Relaxed structures: Pmmn TaNi3(010) on P-4m2 InGaAs2(100) [zincblende (110)]

4 cells of TaNi3(010) on 3 of InGaAs2(100), with [100] along [010]; the film is strained by −1.0% and −1.7% in the plane and +1.2% along its normal. The learned potential PET-MAD placed the film on the substrate, for up to three pairs of terminations. DFT then relaxed up to 6 Å on each side of the interface, with the rest of the substrate held and the rest of the film rigid, and the same atoms of each slab alone.

The interface (36 As, 18 Ga, 18 In, 60 Ni and 20 Ta atoms), relaxed in r2SCAN+rVV10:
152
Lattice="4.1287 0 0 0 17.7871 0 0 0 50.4" pbc="T T F"
As 2.058 4.101 7.326
As 2.058 10.031 7.326
As 2.058 15.96 7.326
In 4.123 5.509 7.965
In 4.123 11.438 7.965
In 4.123 17.367 7.965
Ga 2.066 2.978 9.526
Ga 2.066 8.907 9.526
Ga 2.066 14.836 9.526
As 0 1.605 9.573
As 0 7.534 9.573
As 0 13.463 9.573
As 2.065 4.307 11.642
As 2.065 10.236 11.642
As 2.065 16.165 11.642
In 0.001 5.923 11.665
In 0.001 11.852 11.665
In 0.001 17.781 11.665
As 0 1.602 13.714
Ga 2.064 2.965 13.714
As 0 7.531 13.714
Ga 2.064 8.893 13.714
As 0 13.46 13.714
Ga 2.064 14.823 13.714
In 0 0 15.779
As 2.064 4.327 15.779
In 0 5.929 15.779
As 2.064 10.256 15.779
In 0 11.858 15.779
As 2.064 16.185 15.779
As 0 1.602 17.843
Ga 2.064 2.965 17.843
As 0 7.531 17.843
Ga 2.064 8.893 17.843
As 0 13.46 17.843
Ga 2.064 14.823 17.843
In 0 0 19.907
As 2.064 4.327 19.907
In 0 5.929 19.907
As 2.064 10.256 19.907
In 0 11.858 19.907
As 2.064 16.185 19.907
As 0 1.602 21.972
Ga 2.064 2.965 21.972
As 0 7.531 21.972
Ga 2.064 8.893 21.972
As 0 13.46 21.972
Ga 2.064 14.823 21.972
In 0 0 24.036
As 2.064 4.327 24.036
In 0 5.929 24.036
As 2.064 10.256 24.036
In 0 11.858 24.036
As 2.064 16.185 24.036
As 0.006 13.508 26.033
Ga 2.011 2.951 26.123
As 0.024 7.53 26.091
Ga 2.108 8.862 26.062
Ga 2.058 14.835 26.053
As 4.087 1.553 26.212
In 0.224 11.816 27.95
As 1.94 4.413 28.134
As 2.289 10.257 28.077
In 4.011 6.054 28.246
As 2.009 16.011 28.163
In 4.046 17.678 28.306
As 0.439 7.827 30.218
Ga 2.5 14.826 30.309
Ga 1.03 3.918 30.364
As 0.44 12.853 30.376
Ga 2.483 9.818 30.516
As 2.987 0.899 30.613
Ni 0.856 1.72 31.54
Ni 2.93 3.129 31.623
Ni 2.557 7.583 31.6
Ni 2.53 12.146 31.554
Ni 0.472 15.008 31.641
Ni 0.493 5.982 31.654
Ni 0.452 10.685 31.684
Ni 2.623 16.624 31.76
Ni 2.633 5.43 32.85
Ta 0.499 8.368 32.901
Ni 2.551 9.95 32.905
Ni 2.559 14.41 32.902
Ni 2.712 1.042 32.987
Ta 0.692 3.858 33.001
Ta 0.496 12.847 33.031
Ta 0.584 17.277 32.957
Ni 0.556 6.126 34.172
Ni 2.588 7.566 34.179
Ni 0.514 10.574 34.212
Ni 2.576 12.021 34.225
Ni 0.532 15.066 34.222
Ni 0.637 1.679 34.255
Ni 2.71 3.104 34.291
Ni 2.626 16.471 34.282
Ta 2.659 0.863 35.525
Ni 0.592 3.831 35.511
Ta 2.636 5.332 35.452
Ni 0.534 8.248 35.466
Ta 2.595 9.746 35.471
Ni 0.535 12.711 35.515
Ta 2.603 14.206 35.468
Ni 0.578 17.159 35.506
Ni 0.576 1.713 36.786
Ni 2.636 3.138 36.779
Ni 0.562 6.15 36.761
Ni 2.617 7.564 36.753
Ni 0.544 10.586 36.763
Ni 2.611 12.005 36.763
Ni 0.55 15.037 36.773
Ni 2.624 16.453 36.782
Ni 2.622 1.003 38.048
Ta 0.557 3.957 38.047
Ni 2.622 5.45 38.048
Ta 0.557 8.403 38.047
Ni 2.622 9.897 38.048
Ta 0.557 12.85 38.047
Ni 2.622 14.344 38.048
Ta 0.557 17.297 38.047
Ni 0.556 1.71 39.306
Ni 2.621 3.126 39.33
Ni 0.556 6.157 39.306
Ni 2.621 7.573 39.33
Ni 0.556 10.603 39.306
Ni 2.621 12.02 39.33
Ni 0.556 15.05 39.306
Ni 2.621 16.466 39.33
Ta 2.617 0.873 40.622
Ni 0.554 3.829 40.605
Ta 2.617 5.32 40.622
Ni 0.554 8.276 40.605
Ta 2.617 9.767 40.622
Ni 0.554 12.723 40.605
Ta 2.617 14.213 40.622
Ni 0.554 17.17 40.605
Ni 0.554 1.717 41.899
Ni 2.619 3.105 41.891
Ni 0.554 6.164 41.899
Ni 2.619 7.552 41.891
Ni 0.554 10.61 41.899
Ni 2.619 11.999 41.891
Ni 0.554 15.057 41.899
Ni 2.619 16.446 41.891
Ta 0.556 3.99 43.01
Ta 0.556 8.437 43.01
Ta 0.556 12.883 43.01
Ta 0.556 17.33 43.01
Ni 2.619 0.963 43.11
Ni 2.619 5.41 43.11
Ni 2.619 9.856 43.11
Ni 2.619 14.303 43.11

The strained slab of Pmmn TaNi3(010) alone (60 Ni and 20 Ta atoms), relaxed in r2SCAN+rVV10:
80
Lattice="4.1287 0 0 0 17.7871 0 0 0 25.6" pbc="T T F"
Ni 0.554 1.722 7.112
Ni 0.554 6.169 7.112
Ni 0.554 10.616 7.112
Ni 0.554 15.063 7.112
Ni 2.619 3.142 7.155
Ni 2.619 7.589 7.154
Ni 2.618 12.035 7.155
Ni 2.619 16.482 7.155
Ni 2.619 1.007 8.198
Ni 2.619 5.454 8.198
Ni 2.618 9.9 8.198
Ni 2.619 14.347 8.198
Ta 0.554 3.959 8.327
Ta 0.554 8.405 8.327
Ta 0.554 12.852 8.327
Ta 0.554 17.299 8.327
Ni 0.554 1.704 9.588
Ni 2.619 3.11 9.615
Ni 0.554 6.151 9.588
Ni 2.619 7.557 9.615
Ni 0.554 10.598 9.588
Ni 2.619 12.004 9.615
Ni 0.554 15.044 9.588
Ni 2.619 16.45 9.615
Ta 2.619 0.858 10.827
Ta 2.619 5.305 10.827
Ta 2.619 9.752 10.827
Ta 2.619 14.199 10.827
Ni 0.554 3.821 10.85
Ni 0.554 8.267 10.85
Ni 0.554 12.714 10.85
Ni 0.554 17.161 10.85
Ni 0.554 1.701 12.117
Ni 2.619 3.114 12.114
Ni 0.554 6.147 12.117
Ni 2.619 7.561 12.114
Ni 0.554 10.594 12.117
Ni 2.619 12.008 12.114
Ni 0.554 15.041 12.117
Ni 2.619 16.454 12.114
Ni 2.619 0.998 13.396
Ta 0.554 3.952 13.395
Ni 2.619 5.445 13.396
Ta 0.554 8.399 13.395
Ni 2.619 9.892 13.396
Ta 0.554 12.845 13.395
Ni 2.619 14.339 13.396
Ta 0.554 17.292 13.395
Ni 0.554 1.705 14.654
Ni 2.619 3.121 14.678
Ni 0.554 6.152 14.654
Ni 2.619 7.568 14.678
Ni 0.554 10.598 14.654
Ni 2.619 12.015 14.678
Ni 0.554 15.045 14.654
Ni 2.619 16.461 14.678
Ta 2.614 0.868 15.97
Ni 0.552 3.824 15.953
Ta 2.614 5.315 15.97
Ni 0.552 8.271 15.953
Ta 2.614 9.762 15.97
Ni 0.552 12.718 15.953
Ta 2.614 14.209 15.97
Ni 0.552 17.165 15.953
Ni 0.551 1.712 17.247
Ni 2.616 3.1 17.239
Ni 0.551 6.159 17.247
Ni 2.616 7.547 17.239
Ni 0.551 10.605 17.247
Ni 2.616 11.994 17.239
Ni 0.551 15.052 17.247
Ni 2.616 16.441 17.239
Ta 0.553 3.985 18.358
Ta 0.553 8.432 18.358
Ta 0.553 12.879 18.358
Ta 0.553 17.325 18.358
Ni 2.616 0.958 18.458
Ni 2.616 5.404 18.458
Ni 2.616 9.851 18.458
Ni 2.616 14.298 18.458

The interface (36 As, 18 Ga, 18 In, 60 Ni and 20 Ta atoms), relaxed in r2SCAN+rVV10:
152
Lattice="4.1287 0 0 0 17.7871 0 0 0 50.4" pbc="T T F"
As 4.125 1.472 7.173
As 4.125 7.401 7.173
As 4.125 13.33 7.173
Ga 2.061 2.571 7.941
Ga 2.061 8.5 7.941
Ga 2.061 14.429 7.941
In 0.001 0.029 9.407
In 0.001 5.958 9.407
In 0.001 11.887 9.407
As 2.063 4.346 9.602
As 2.063 10.274 9.602
As 2.063 16.204 9.602
As 0.002 1.565 11.578
Ga 2.066 2.944 11.644
As 0.002 7.494 11.578
Ga 2.066 8.873 11.644
As 0.002 13.423 11.578
Ga 2.066 14.802 11.644
In 0 0 13.679
As 2.064 4.327 13.679
In 0 5.929 13.679
As 2.064 10.256 13.679
In 0 11.858 13.679
As 2.064 16.185 13.679
As 0 1.602 15.743
Ga 2.064 2.965 15.743
As 0 7.531 15.743
Ga 2.064 8.893 15.743
As 0 13.46 15.743
Ga 2.064 14.823 15.743
In 0 0 17.808
As 2.064 4.327 17.808
In 0 5.929 17.808
As 2.064 10.256 17.808
In 0 11.858 17.808
As 2.064 16.185 17.808
As 0 1.602 19.872
Ga 2.064 2.965 19.872
As 0 7.531 19.872
Ga 2.064 8.893 19.872
As 0 13.46 19.872
Ga 2.064 14.823 19.872
In 0 0 21.936
As 2.064 4.327 21.936
In 0 5.929 21.936
As 2.064 10.256 21.936
In 0 11.858 21.936
As 2.064 16.185 21.936
As 0 1.602 24.001
Ga 2.064 2.965 24.001
As 0 7.531 24.001
Ga 2.064 8.893 24.001
As 0 13.46 24.001
Ga 2.064 14.823 24.001
As 2.085 10.294 25.997
In 0.031 11.841 26.022
As 2.101 16.223 26.025
In 0.018 0.023 26.056
In 4.088 5.903 26.095
As 2.015 4.274 26.163
As 0.268 13.458 28.035
Ga 2.331 14.805 28.006
As 0.035 7.643 28.078
Ga 2.133 9.05 28.095
As 3.863 1.455 28.197
Ga 1.747 2.898 28.286
As 2.506 10.394 30.224
In 0.476 17.68 30.223
In 3.243 6.836 30.362
As 2.527 15.603 30.414
In 0.437 12.592 30.47
As 1.157 3.769 30.671
Ni 3.112 4.469 31.703
Ni 0.587 10.356 31.739
Ni 0.513 15.075 31.704
Ni 2.577 0.112 31.829
Ni 0.642 1.783 31.849
Ni 1.028 5.901 31.81
Ni 2.655 8.878 31.908
Ni 2.558 13.611 31.861
Ni 0.673 8.244 33.024
Ta 2.635 11.242 33.025
Ni 0.548 12.804 33.029
Ni 0.548 17.322 33.043
Ta 2.736 2.318 33.12
Ni 0.775 3.873 33.168
Ta 2.877 6.689 33.169
Ta 2.617 15.745 33.17
Ni 2.711 8.971 34.345
Ni 0.602 10.419 34.305
Ni 0.574 14.882 34.347
Ni 2.666 0.129 34.406
Ni 0.641 1.544 34.43
Ni 2.808 4.521 34.406
Ni 0.754 5.947 34.45
Ni 2.647 13.436 34.353
Ta 0.663 8.182 35.611
Ni 2.675 11.102 35.598
Ta 0.604 12.601 35.603
Ta 0.61 17.052 35.619
Ni 2.726 2.224 35.667
Ta 0.688 3.715 35.682
Ni 2.751 6.678 35.667
Ni 2.67 15.558 35.651
Ni 2.692 0.098 36.929
Ni 0.64 1.512 36.932
Ni 2.726 4.565 36.939
Ni 0.659 5.988 36.934
Ni 2.712 9.005 36.917
Ni 0.633 10.419 36.893
Ni 2.686 13.434 36.909
Ni 0.623 14.852 36.903
Ta 2.702 2.36 38.197
Ni 0.638 3.853 38.198
Ta 2.702 6.806 38.197
Ni 0.638 8.3 38.198
Ta 2.702 11.253 38.197
Ni 0.638 12.746 38.198
Ta 2.702 15.7 38.197
Ni 0.638 17.193 38.198
Ni 2.701 0.113 39.456
Ni 0.638 1.529 39.48
Ni 2.701 4.559 39.456
Ni 0.638 5.976 39.48
Ni 2.701 9.006 39.456
Ni 0.638 10.422 39.48
Ni 2.701 13.453 39.456
Ni 0.638 14.869 39.48
Ni 2.7 2.232 40.754
Ta 0.633 3.723 40.772
Ni 2.7 6.679 40.754
Ta 0.633 8.169 40.772
Ni 2.7 11.126 40.754
Ta 0.633 12.616 40.772
Ni 2.7 15.572 40.754
Ta 0.633 17.063 40.772
Ni 2.699 0.119 42.049
Ni 0.635 1.508 42.041
Ni 2.699 4.566 42.049
Ni 0.635 5.955 42.041
Ni 2.699 9.013 42.049
Ni 0.635 10.402 42.041
Ni 2.699 13.46 42.049
Ni 0.635 14.848 42.041
Ta 2.701 2.393 43.159
Ta 2.701 6.84 43.159
Ta 2.701 11.286 43.159
Ta 2.701 15.733 43.159
Ni 0.636 3.812 43.26
Ni 0.636 8.259 43.26
Ni 0.636 12.706 43.26
Ni 0.636 17.153 43.26

The interface (36 As, 18 Ga, 18 In, 60 Ni and 20 Ta atoms), relaxed in r2SCAN+rVV10:
152
Lattice="4.1287 0 0 0 17.7871 0 0 0 50.4" pbc="T T F"
As 4.125 1.472 6.886
As 4.125 7.401 6.886
As 4.125 13.33 6.886
Ga 2.061 2.571 7.654
Ga 2.061 8.5 7.654
Ga 2.061 14.429 7.654
In 0.001 0.029 9.12
In 0.001 5.958 9.12
In 0.001 11.887 9.12
As 2.063 4.346 9.315
As 2.063 10.274 9.315
As 2.063 16.204 9.315
As 0.002 1.565 11.291
As 0.002 7.494 11.291
As 0.002 13.423 11.291
Ga 2.066 2.944 11.357
Ga 2.066 8.873 11.357
Ga 2.066 14.802 11.357
In 0 0 13.392
As 2.064 4.327 13.392
In 0 5.929 13.392
As 2.064 10.256 13.392
In 0 11.858 13.392
As 2.064 16.185 13.392
As 0 1.602 15.457
Ga 2.064 2.965 15.457
As 0 7.531 15.457
Ga 2.064 8.893 15.457
As 0 13.46 15.457
Ga 2.064 14.823 15.457
In 0 0 17.521
As 2.064 4.327 17.521
In 0 5.929 17.521
As 2.064 10.256 17.521
In 0 11.858 17.521
As 2.064 16.185 17.521
As 0 1.602 19.585
Ga 2.064 2.965 19.585
As 0 7.531 19.585
Ga 2.064 8.893 19.585
As 0 13.46 19.585
Ga 2.064 14.823 19.585
In 0 0 21.65
As 2.064 4.327 21.65
In 0 5.929 21.65
As 2.064 10.256 21.65
In 0 11.858 21.65
As 2.064 16.185 21.65
As 0 1.602 23.714
Ga 2.064 2.965 23.714
As 0 7.531 23.714
Ga 2.064 8.893 23.714
As 0 13.46 23.714
Ga 2.064 14.823 23.714
As 2.025 16.325 25.628
In 4.091 11.712 25.691
In 4.088 0.076 25.768
As 2.026 10.136 25.804
As 2.021 4.352 25.867
In 4.085 5.986 25.946
As 4.049 13.598 27.447
Ga 1.982 14.914 27.564
As 4.059 1.645 27.809
Ga 1.973 8.804 27.892
Ga 1.995 3.03 28.019
As 4.03 7.339 28.357
As 1.933 10.633 29.722
In 4.012 0.006 29.807
As 1.945 15.905 29.817
In 4.02 13.037 29.906
As 1.935 3.437 30.56
Ni 3.986 6.468 30.742
In 1.918 7.985 30.733
Ni 3.99 10.812 31
Ni 4 15.399 31.088
Ni 3.99 2.104 31.209
Ni 3.98 4.253 32.076
Ta 1.922 1.274 32.337
Ta 1.916 5.587 32.285
Ni 3.981 8.736 32.276
Ta 1.928 14.636 32.314
Ni 3.983 17.593 32.345
Ta 1.921 10.358 32.375
Ni 3.985 13.131 32.357
Ni 3.977 6.545 33.423
Ni 1.914 7.985 33.533
Ni 1.91 3.513 33.589
Ni 3.982 11.042 33.626
Ni 3.984 15.475 33.606
Ni 1.917 16.857 33.602
Ni 3.977 2.144 33.668
Ni 1.918 12.466 33.669
Ta 3.974 4.405 34.794
Ni 1.91 5.89 34.802
Ta 3.977 8.794 34.789
Ni 1.912 1.404 34.867
Ni 1.913 10.298 34.884
Ta 3.98 13.29 34.876
Ni 1.915 14.774 34.863
Ta 3.978 17.722 34.857
Ni 3.974 2.141 36.134
Ni 1.91 3.554 36.125
Ni 3.975 6.57 36.085
Ni 1.911 7.986 36.127
Ni 3.976 11.003 36.129
Ni 3.976 15.473 36.133
Ni 1.912 12.424 36.166
Ni 1.912 16.876 36.155
Ta 1.911 1.288 37.407
Ni 3.975 4.241 37.409
Ta 1.911 5.734 37.407
Ni 3.975 8.688 37.409
Ta 1.911 10.181 37.407
Ni 3.975 13.134 37.409
Ta 1.911 14.628 37.407
Ni 3.975 17.581 37.409
Ni 3.975 2.12 38.686
Ni 1.911 3.539 38.669
Ni 3.975 6.567 38.686
Ni 1.911 7.986 38.669
Ni 3.975 11.014 38.686
Ni 1.911 12.432 38.669
Ni 3.975 15.46 38.686
Ni 1.911 16.879 38.669
Ni 1.909 1.412 39.957
Ta 3.974 4.375 39.978
Ni 1.909 5.859 39.957
Ta 3.974 8.822 39.978
Ni 1.909 10.305 39.957
Ta 3.974 13.269 39.978
Ni 1.909 14.752 39.957
Ta 3.974 17.716 39.978
Ni 3.974 2.162 41.162
Ni 3.974 6.608 41.162
Ni 3.974 11.055 41.162
Ni 3.974 15.502 41.162
Ni 1.91 3.529 41.256
Ni 1.91 7.976 41.256
Ni 1.91 12.423 41.256
Ni 1.91 16.869 41.256
Ta 1.912 1.259 42.434
Ta 1.912 5.706 42.434
Ta 1.912 10.153 42.434
Ta 1.912 14.6 42.434
Ni 3.976 4.297 42.558
Ni 3.976 8.744 42.558
Ni 3.976 13.191 42.558
Ni 3.976 17.637 42.558
Ni 3.977 2.173 43.517
Ni 3.977 6.62 43.517
Ni 3.977 11.066 43.517
Ni 3.977 15.513 43.517

The strained slab of Pmmn TaNi3(010) alone (60 Ni and 20 Ta atoms), relaxed in r2SCAN+rVV10:
80
Lattice="4.1287 0 0 0 17.7871 0 0 0 25.6" pbc="T T F"
Ni 3.913 2.129 6.687
Ni 3.91 6.575 6.688
Ni 3.911 11.022 6.687
Ni 3.91 15.469 6.687
Ni 3.911 4.264 7.621
Ni 3.911 8.711 7.62
Ni 3.91 13.158 7.62
Ni 3.912 17.605 7.621
Ta 1.848 1.217 7.776
Ta 1.846 5.663 7.776
Ta 1.846 10.11 7.776
Ta 1.846 14.557 7.775
Ni 1.847 3.495 8.939
Ni 1.847 7.942 8.939
Ni 1.846 12.389 8.939
Ni 1.847 16.836 8.938
Ni 3.912 2.146 9.038
Ni 3.911 6.593 9.038
Ni 3.911 11.04 9.038
Ni 3.911 15.487 9.038
Ni 1.847 1.394 10.246
Ta 3.911 4.368 10.218
Ni 1.847 5.841 10.246
Ta 3.911 8.814 10.217
Ni 1.847 10.287 10.246
Ta 3.911 13.261 10.217
Ni 1.847 14.734 10.246
Ta 3.912 17.708 10.217
Ni 3.912 2.106 11.516
Ni 1.847 3.515 11.526
Ni 3.911 6.553 11.516
Ni 1.847 7.963 11.525
Ni 3.911 11 11.516
Ni 1.847 12.409 11.525
Ni 3.911 15.447 11.516
Ni 1.847 16.856 11.525
Ta 1.847 1.264 12.799
Ni 3.912 4.218 12.8
Ta 1.847 5.711 12.799
Ni 3.912 8.665 12.8
Ta 1.847 10.158 12.799
Ni 3.912 13.112 12.8
Ta 1.847 14.605 12.799
Ni 3.912 17.558 12.8
Ni 3.911 2.097 14.077
Ni 1.847 3.516 14.061
Ni 3.911 6.544 14.077
Ni 1.847 7.963 14.061
Ni 3.911 10.991 14.077
Ni 1.847 12.409 14.061
Ni 3.911 15.438 14.077
Ni 1.847 16.856 14.061
Ni 1.846 1.389 15.348
Ni 1.846 5.836 15.348
Ni 1.846 10.282 15.348
Ni 1.846 14.729 15.348
Ta 3.91 4.352 15.37
Ta 3.91 8.799 15.37
Ta 3.91 13.246 15.37
Ta 3.91 17.693 15.37
Ni 3.911 2.139 16.554
Ni 1.847 3.506 16.647
Ni 3.911 6.585 16.554
Ni 1.847 7.953 16.647
Ni 3.911 11.032 16.554
Ni 1.847 12.4 16.647
Ni 3.911 15.479 16.554
Ni 1.847 16.846 16.647
Ta 1.849 1.236 17.826
Ta 1.849 5.683 17.826
Ta 1.849 10.13 17.826
Ta 1.849 14.577 17.826
Ni 3.912 4.274 17.95
Ni 3.912 8.721 17.95
Ni 3.912 13.168 17.95
Ni 3.912 17.614 17.95
Ni 3.914 2.15 18.909
Ni 3.914 6.597 18.909
Ni 3.914 11.043 18.909
Ni 3.914 15.49 18.909
